Relaxed structures from a DFT study of RhCl(PF3)2 adsorbed on Al/Rh-terminated RhAl(110)

They can include metastable forms and reference structures, such as a clean host or a free molecule. Learned potentials proposed many of the starting structures, and made any amorphous part.

A slab (Al56ClF6P2Rh57), relaxed in rev-vdW-DF2 with the first 56 atoms held:
122
Lattice="14.6469 0 0 -4.8823 12.0831 0 0 0 25" pbc="T T F"
Al 3.662 0 6
Al 10.985 0 6
Rh 1.221 0.863 6
Rh 8.544 0.863 6
Al 6.103 1.726 6
Al 13.426 1.726 6
Rh 3.662 2.589 6
Rh 10.985 2.589 6
Al 1.221 3.452 6
Al 8.544 3.452 6
Rh -1.221 4.315 6
Rh 6.103 4.315 6
Al 3.662 5.178 6
Al 10.985 5.178 6
Rh 1.221 6.042 6
Rh 8.544 6.042 6
Al -1.221 6.905 6
Al 6.103 6.905 6
Rh 3.662 7.768 6
Rh 10.985 7.768 6
Al 1.221 8.631 6
Al 8.544 8.631 6
Rh -1.221 9.494 6
Rh 6.103 9.494 6
Al -3.662 10.357 6
Al 3.662 10.357 6
Rh 1.221 11.22 6
Rh 8.544 11.22 6
Al 0 0 8.114
Al 7.323 0 8.114
Rh 4.882 0.863 8.114
Rh 12.206 0.863 8.114
Al 2.441 1.726 8.114
Al 9.765 1.726 8.114
Rh 0 2.589 8.114
Rh 7.323 2.589 8.114
Al 4.882 3.452 8.114
Al 12.206 3.452 8.114
Rh 2.441 4.315 8.114
Rh 9.765 4.315 8.114
Al 0 5.178 8.114
Al 7.323 5.178 8.114
Rh -2.441 6.042 8.114
Rh 4.882 6.042 8.114
Al 2.441 6.905 8.114
Al 9.765 6.905 8.114
Rh 0 7.768 8.114
Rh 7.323 7.768 8.114
Al -2.441 8.631 8.114
Al 4.882 8.631 8.114
Rh 2.441 9.494 8.114
Rh 9.765 9.494 8.114
Al 0 10.357 8.114
Al 7.323 10.357 8.114
Rh -2.441 11.22 8.114
Rh 4.882 11.22 8.114
Al 10.984 0.002 10.232
Rh 1.218 0.862 10.181
Rh 8.543 0.862 10.173
Al 13.421 1.724 10.233
Rh 3.661 2.597 10.188
Rh 10.994 2.584 10.177
Al 8.558 3.445 10.23
Rh -1.219 4.316 10.182
Rh 6.11 4.329 10.202
Al 10.99 5.178 10.227
Rh 1.224 6.034 10.19
Rh 8.535 6.043 10.198
Al -1.22 6.906 10.237
Al 6.107 6.91 10.229
Rh 3.661 7.765 10.176
Rh 10.982 7.768 10.182
Al 1.217 8.632 10.231
Rh -1.226 9.496 10.179
Rh 6.11 9.496 10.182
Al -3.669 10.35 10.233
Al 3.655 10.363 10.232
Rh 1.207 11.232 10.182
Rh 8.546 11.218 10.182
Al 3.664 0.004 10.255
Al 6.097 1.723 10.251
Al 1.225 3.46 10.258
Al 3.656 5.184 10.277
Al 8.538 8.628 10.253
Rh 12.195 0.856 12.243
Rh -0.039 2.585 12.241
Rh 7.354 2.583 12.231
Rh 9.794 4.323 12.229
Rh -2.438 6.039 12.241
Rh 0 7.775 12.239
Rh 2.419 9.508 12.233
Rh 9.762 9.483 12.249
Rh -2.462 11.188 12.24
Rh 4.873 11.248 12.238
Rh 4.884 0.853 12.29
Rh 2.422 4.324 12.305
Rh 4.879 6.158 12.256
Rh 7.248 7.814 12.269
Al 2.348 1.661 12.366
Al 9.777 1.742 12.42
Al 4.966 3.527 12.352
Al 12.199 3.45 12.431
Al -0.006 5.19 12.41
Al 2.43 6.916 12.41
Al 9.765 6.902 12.39
Al -2.438 8.611 12.411
Al 4.828 8.718 12.383
Al -0.006 10.363 12.405
Al 7.309 10.364 12.425
Al 2.437 12.079 12.399
Al 9.731 12.069 12.407
Al 7.416 5.115 12.452
Rh 3.669 2.595 14.167
Cl 6.576 6.289 14.291
F 6.306 1.032 15.466
P 4.725 1.174 15.475
P 2.667 4.057 15.471
F 1.086 4.193 15.512
F 3.028 5.603 15.459
F -0.525 11.713 15.507
F 4.584 1.415 17.035
F 2.863 3.853 17.03

A slab (Al56ClF6P2Rh57), relaxed in rev-vdW-DF2 with the first 56 atoms held:
122
Lattice="14.6469 0 0 -4.8823 12.0831 0 0 0 25" pbc="T T F"
Al 3.662 0 6
Al 10.985 0 6
Rh 1.221 0.863 6
Rh 8.544 0.863 6
Al 6.103 1.726 6
Al 13.426 1.726 6
Rh 3.662 2.589 6
Rh 10.985 2.589 6
Al 1.221 3.452 6
Al 8.544 3.452 6
Rh -1.221 4.315 6
Rh 6.103 4.315 6
Al 3.662 5.178 6
Al 10.985 5.178 6
Rh 1.221 6.042 6
Rh 8.544 6.042 6
Al -1.221 6.905 6
Al 6.103 6.905 6
Rh 3.662 7.768 6
Rh 10.985 7.768 6
Al 1.221 8.631 6
Al 8.544 8.631 6
Rh -1.221 9.494 6
Rh 6.103 9.494 6
Al -3.662 10.357 6
Al 3.662 10.357 6
Rh 1.221 11.22 6
Rh 8.544 11.22 6
Al 0 0 8.114
Al 7.323 0 8.114
Rh 4.882 0.863 8.114
Rh 12.206 0.863 8.114
Al 2.441 1.726 8.114
Al 9.765 1.726 8.114
Rh 0 2.589 8.114
Rh 7.323 2.589 8.114
Al 4.882 3.452 8.114
Al 12.206 3.452 8.114
Rh 2.441 4.315 8.114
Rh 9.765 4.315 8.114
Al 0 5.178 8.114
Al 7.323 5.178 8.114
Rh -2.441 6.042 8.114
Rh 4.882 6.042 8.114
Al 2.441 6.905 8.114
Al 9.765 6.905 8.114
Rh 0 7.768 8.114
Rh 7.323 7.768 8.114
Al -2.441 8.631 8.114
Al 4.882 8.631 8.114
Rh 2.441 9.494 8.114
Rh 9.765 9.494 8.114
Al 0 10.357 8.114
Al 7.323 10.357 8.114
Rh -2.441 11.22 8.114
Rh 4.882 11.22 8.114
Rh 1.219 0.865 10.182
Rh 8.557 0.851 10.182
Al 6.11 1.72 10.232
Al 13.434 1.733 10.233
Rh 3.655 2.587 10.182
Rh 10.99 2.587 10.179
Al 8.547 3.451 10.231
Rh -1.217 4.315 10.182
Rh 6.104 4.318 10.176
Al 3.658 5.173 10.229
Al 10.984 5.177 10.237
Rh 1.229 6.04 10.198
Rh 8.541 6.049 10.19
Al -1.225 6.905 10.227
Rh 3.655 7.754 10.202
Rh 10.983 7.767 10.182
Al 1.207 8.638 10.229
Rh -1.229 9.499 10.177
Rh 6.104 9.486 10.188
Al -3.656 10.359 10.233
Rh 1.222 11.221 10.173
Rh 8.547 11.221 10.181
Al -1.219 12.081 10.232
Al 1.227 3.455 10.253
Al 6.109 6.899 10.277
Al 8.54 8.623 10.258
Al 3.668 10.36 10.251
Al 6.1 12.079 10.255
Rh 4.891 0.836 12.238
Rh 12.227 0.894 12.24
Rh 0.003 2.6 12.249
Rh 7.346 2.575 12.233
Rh 9.765 4.308 12.239
Rh 12.202 6.044 12.241
Rh -0.03 7.76 12.229
Rh 2.411 9.499 12.231
Rh 9.804 9.497 12.241
Rh -2.43 11.227 12.243
Rh 2.517 4.269 12.269
Rh 4.885 5.925 12.257
Rh 7.342 7.758 12.305
Rh 4.881 11.23 12.29
Al 0.033 0.015 12.407
Al 7.328 0.004 12.399
Al 2.455 1.718 12.425
Al 9.771 1.72 12.405
Al 4.937 3.365 12.382
Al 12.203 3.471 12.412
Al -0.001 5.181 12.389
Al 7.334 5.167 12.41
Al 9.771 6.893 12.409
Al -2.434 8.633 12.431
Al 4.798 8.556 12.353
Al -0.013 10.342 12.42
Al 7.417 10.422 12.366
Al 2.348 6.968 12.453
Rh 6.096 9.487 14.166
Cl 3.187 5.794 14.289
F 10.284 0.366 15.51
F 6.718 6.483 15.468
F 8.676 7.871 15.505
P 7.096 8.024 15.472
P 5.034 10.905 15.473
F 3.453 11.047 15.459
F 6.913 8.239 17.031
F 5.168 10.661 17.033

A slab (Al56ClF6P2Rh57), relaxed in rev-vdW-DF2 with the first 56 atoms held:
122
Lattice="14.6469 0 0 -4.8823 12.0831 0 0 0 25" pbc="T T F"
Al 3.662 0 6
Al 10.985 0 6
Rh 1.221 0.863 6
Rh 8.544 0.863 6
Al 6.103 1.726 6
Al 13.426 1.726 6
Rh 3.662 2.589 6
Rh 10.985 2.589 6
Al 1.221 3.452 6
Al 8.544 3.452 6
Rh -1.221 4.315 6
Rh 6.103 4.315 6
Al 3.662 5.178 6
Al 10.985 5.178 6
Rh 1.221 6.042 6
Rh 8.544 6.042 6
Al -1.221 6.905 6
Al 6.103 6.905 6
Rh 3.662 7.768 6
Rh 10.985 7.768 6
Al 1.221 8.631 6
Al 8.544 8.631 6
Rh -1.221 9.494 6
Rh 6.103 9.494 6
Al -3.662 10.357 6
Al 3.662 10.357 6
Rh 1.221 11.22 6
Rh 8.544 11.22 6
Al 0 0 8.114
Al 7.323 0 8.114
Rh 4.882 0.863 8.114
Rh 12.206 0.863 8.114
Al 2.441 1.726 8.114
Al 9.765 1.726 8.114
Rh 0 2.589 8.114
Rh 7.323 2.589 8.114
Al 4.882 3.452 8.114
Al 12.206 3.452 8.114
Rh 2.441 4.315 8.114
Rh 9.765 4.315 8.114
Al 0 5.178 8.114
Al 7.323 5.178 8.114
Rh -2.441 6.042 8.114
Rh 4.882 6.042 8.114
Al 2.441 6.905 8.114
Al 9.765 6.905 8.114
Rh 0 7.768 8.114
Rh 7.323 7.768 8.114
Al -2.441 8.631 8.114
Al 4.882 8.631 8.114
Rh 2.441 9.494 8.114
Rh 9.765 9.494 8.114
Al 0 10.357 8.114
Al 7.323 10.357 8.114
Rh -2.441 11.22 8.114
Rh 4.882 11.22 8.114
Rh 1.222 0.864 10.182
Rh 8.551 0.876 10.202
Al 13.431 1.725 10.227
Rh 3.665 2.582 10.19
Rh 10.976 2.591 10.198
Al 1.221 3.454 10.236
Al 8.548 3.457 10.229
Rh -1.224 4.316 10.182
Rh 6.102 4.313 10.176
Al 3.658 5.18 10.231
Rh 1.215 6.044 10.179
Rh 8.55 6.043 10.182
Al -1.228 6.898 10.233
Al 6.096 6.91 10.232
Rh 3.649 7.779 10.182
Rh 10.987 7.765 10.182
Al 8.543 8.633 10.232
Rh -1.223 9.493 10.181
Rh 6.102 9.493 10.173
Al -3.667 10.355 10.233
Rh 1.219 11.227 10.188
Rh 8.552 11.214 10.177
Al 6.117 12.076 10.229
Al 3.666 0.008 10.258
Al 6.097 1.732 10.277
Al 10.979 5.175 10.253
Al 1.223 8.635 10.255
Al 3.656 10.354 10.251
Rh 12.235 0.871 12.229
Rh 0.003 2.587 12.241
Rh 2.441 4.323 12.239
Rh 12.203 6.03 12.249
Rh 4.86 6.056 12.233
Rh -0.021 7.736 12.24
Rh 7.314 7.795 12.238
Rh 9.754 9.486 12.243
Rh -2.48 11.216 12.24
Rh 4.913 11.214 12.231
Rh 4.863 0.872 12.305
Rh 7.32 2.705 12.257
Rh 9.688 4.361 12.269
Rh 2.443 9.484 12.29
Al 7.407 0.075 12.353
Al 2.435 1.738 12.409
Al 12.206 3.449 12.389
Al 4.872 3.464 12.41
Al 0.003 5.159 12.411
Al 7.269 5.265 12.382
Al 2.435 6.911 12.405
Al 9.75 6.912 12.425
Al -2.475 8.616 12.407
Al 4.878 8.627 12.399
Al -0.093 10.291 12.365
Al 7.336 10.372 12.42
Al 9.758 12.081 12.431
Al 9.857 1.663 12.453
Rh 1.226 11.226 14.166
Cl 9.019 2.836 14.29
P 5.093 0.595 15.472
F 3.512 0.725 15.506
F 5.448 2.142 15.47
F 1.912 8.263 15.511
F 3.865 9.658 15.457
P 2.285 9.805 15.473
F 5.28 0.382 17.031
F 2.154 10.052 17.032

A slab (Al56ClF6P2Rh57), relaxed in rev-vdW-DF2 with the first 56 atoms held:
122
Lattice="14.6469 0 0 -4.8823 12.0831 0 0 0 25" pbc="T T F"
Al 3.662 0 6
Al 10.985 0 6
Rh 1.221 0.863 6
Rh 8.544 0.863 6
Al 6.103 1.726 6
Al 13.426 1.726 6
Rh 3.662 2.589 6
Rh 10.985 2.589 6
Al 1.221 3.452 6
Al 8.544 3.452 6
Rh -1.221 4.315 6
Rh 6.103 4.315 6
Al 3.662 5.178 6
Al 10.985 5.178 6
Rh 1.221 6.042 6
Rh 8.544 6.042 6
Al -1.221 6.905 6
Al 6.103 6.905 6
Rh 3.662 7.768 6
Rh 10.985 7.768 6
Al 1.221 8.631 6
Al 8.544 8.631 6
Rh -1.221 9.494 6
Rh 6.103 9.494 6
Al -3.662 10.357 6
Al 3.662 10.357 6
Rh 1.221 11.22 6
Rh 8.544 11.22 6
Al 0 0 8.114
Al 7.323 0 8.114
Rh 4.882 0.863 8.114
Rh 12.206 0.863 8.114
Al 2.441 1.726 8.114
Al 9.765 1.726 8.114
Rh 0 2.589 8.114
Rh 7.323 2.589 8.114
Al 4.882 3.452 8.114
Al 12.206 3.452 8.114
Rh 2.441 4.315 8.114
Rh 9.765 4.315 8.114
Al 0 5.178 8.114
Al 7.323 5.178 8.114
Rh -2.441 6.042 8.114
Rh 4.882 6.042 8.114
Al 2.441 6.905 8.114
Al 9.765 6.905 8.114
Rh 0 7.768 8.114
Rh 7.323 7.768 8.114
Al -2.441 8.631 8.114
Al 4.882 8.631 8.114
Rh 2.441 9.494 8.114
Rh 9.765 9.494 8.114
Al 0 10.357 8.114
Al 7.323 10.357 8.114
Rh -2.441 11.22 8.114
Rh 4.882 11.22 8.114
Al 10.983 -0.001 10.235
Rh 1.222 0.859 10.19
Rh 8.543 0.864 10.181
Al 13.418 1.722 10.234
Rh 3.644 2.614 10.206
Rh 10.987 2.589 10.182
Al 8.553 3.453 10.236
Rh -1.217 4.314 10.177
Rh 6.106 4.313 10.19
Al 10.989 5.176 10.234
Rh 1.237 6.018 10.199
Rh 8.547 6.042 10.18
Al -1.22 6.907 10.234
Al 6.11 6.912 10.236
Rh 3.663 7.765 10.179
Rh 10.986 7.762 10.181
Al 1.219 8.632 10.233
Al 8.545 8.63 10.233
Rh -1.223 9.498 10.18
Rh 6.103 9.493 10.181
Al -3.666 10.347 10.236
Al 3.663 10.356 10.236
Rh 1.218 11.225 10.187
Rh 8.541 11.219 10.179
Al 3.667 0.001 10.251
Al 6.098 1.721 10.251
Al 1.215 3.449 10.252
Al 3.667 5.183 10.252
Rh 12.194 0.851 12.245
Rh -0.036 2.579 12.232
Rh 7.367 2.583 12.239
Rh 9.78 4.321 12.242
Rh -2.438 6.034 12.242
Rh 4.902 6.075 12.233
Rh 0.003 7.762 12.232
Rh 7.338 7.779 12.244
Rh 2.448 9.487 12.241
Rh 9.756 9.477 12.239
Rh -2.449 11.173 12.239
Rh 4.883 11.22 12.24
Rh 4.903 0.832 12.272
Rh 2.451 4.301 12.323
Al 2.4 1.649 12.363
Al 9.783 1.722 12.423
Al 12.195 3.446 12.425
Al 4.966 3.465 12.363
Al -0.025 5.192 12.386
Al 7.357 5.2 12.396
Al 2.435 6.931 12.387
Al 9.773 6.902 12.438
Al -2.446 8.602 12.425
Al 4.896 8.647 12.426
Al 0.014 10.345 12.411
Al 7.322 10.355 12.432
Al 2.446 12.067 12.413
Al 9.737 12.053 12.397
Rh 3.628 2.635 14.308
Cl 2.214 4.65 14.717
F 6.8 2.213 15.271
F -1.934 11.593 15.274
P 2.638 1.055 15.493
P 5.448 3.022 15.494
F 1.055 0.931 15.587
F 6.097 4.472 15.596
F 2.908 1.076 17.052
F 5.338 2.765 17.051
